Relaxed crystal structures

Gd5Pb3 (P63/mcm), relaxed in r2SCAN:
{"group": "P6_3/mcm", "cell": {"a": 9.24, "c": 6.613}, "sites": [["Gd", "4d", "1/3", "2/3", 0], ["Gd", "6g", 0.259, 0, 0.25], ["Pb", "6g", 0.6166, 0, 0.25]]}

Sc5Ge3 (P63/mcm), relaxed in r2SCAN:
{"group": "P6_3/mcm", "cell": {"a": 7.936, "c": 5.902}, "sites": [["Sc", "4d", "1/3", "2/3", 0], ["Sc", "6g", 0.2412, 0, 0.25], ["Ge", "6g", 0.607, 0, 0.25]]}

Sc5Si3 (P63/mcm), relaxed in r2SCAN:
{"group": "P6_3/mcm", "cell": {"a": 7.889, "c": 5.832}, "sites": [["Sc", "4d", "1/3", "2/3", 0], ["Sc", "6g", 0.2421, 0, 0.25], ["Si", "6g", 0.6058, 0, 0.25]]}

Lu5Ge3 (P63/mcm), relaxed in r2SCAN:
{"group": "P6_3/mcm", "cell": {"a": 8.242, "c": 6.189}, "sites": [["Lu", "4d", "1/3", "2/3", 0], ["Lu", "6g", 0.2412, 0, 0.25], ["Ge", "6g", 0.6065, 0, 0.25]]}

Y5Sn3 (P63/mcm), relaxed in r2SCAN:
{"group": "P6_3/mcm", "cell": {"a": 8.957, "c": 6.595}, "sites": [["Y", "4d", "1/3", "2/3", 0], ["Y", "6g", 0.24, 0, 0.25], ["Sn", "6g", 0.6059, 0, 0.25]]}

Lu5Ge3 (Pnma), relaxed in r2SCAN:
{"group": "Pnma", "cell": {"a": 11.377, "b": 8.624, "c": 7.589}, "sites": [["Lu", "8d", 0.0755, 0.046, 0.6919], ["Lu", "4c", 0.2238, 0.25, 0.3241], ["Lu", "4c", 0.2943, 0.25, 0.8427], ["Lu", "4c", 0.5041, 0.25, 0.4687], ["Ge", "8d", 0.1729, -0.0084, 0.0587], ["Ge", "4c", 0.9817, 0.25, 0.4189]]}

Pm5Si3 (I4/mcm), relaxed in r2SCAN:
{"group": "I4/mcm", "cell": {"a": 7.766, "c": 13.81}, "sites": [["Pm", "4c", 0, 0, 0], ["Pm", "16l", 0.1773, 0.6773, 0.1457], ["Si", "4a", 0, 0, 0.25], ["Si", "8h", 0.3841, 0.8841, 0]]}

Lu5Ge3 (I4/mcm), relaxed in r2SCAN:
{"group": "I4/mcm", "cell": {"a": 11.066, "c": 5.885}, "sites": [["Lu", "4b", 0, 0.5, 0.25], ["Lu", "16k", 0.0816, 0.2141, 0], ["Ge", "4a", 0, 0, 0.25], ["Ge", "8h", 0.1608, 0.6608, 0]]}

Lu5Ge3 (I4/mcm), relaxed in r2SCAN:
{"group": "I4/mcm", "cell": {"a": 7.568, "c": 12.806}, "sites": [["Lu", "4c", 0, 0, 0], ["Lu", "16l", 0.1569, 0.6569, 0.1461], ["Ge", "4a", 0, 0, 0.25], ["Ge", "8h", 0.3535, 0.8535, 0]]}
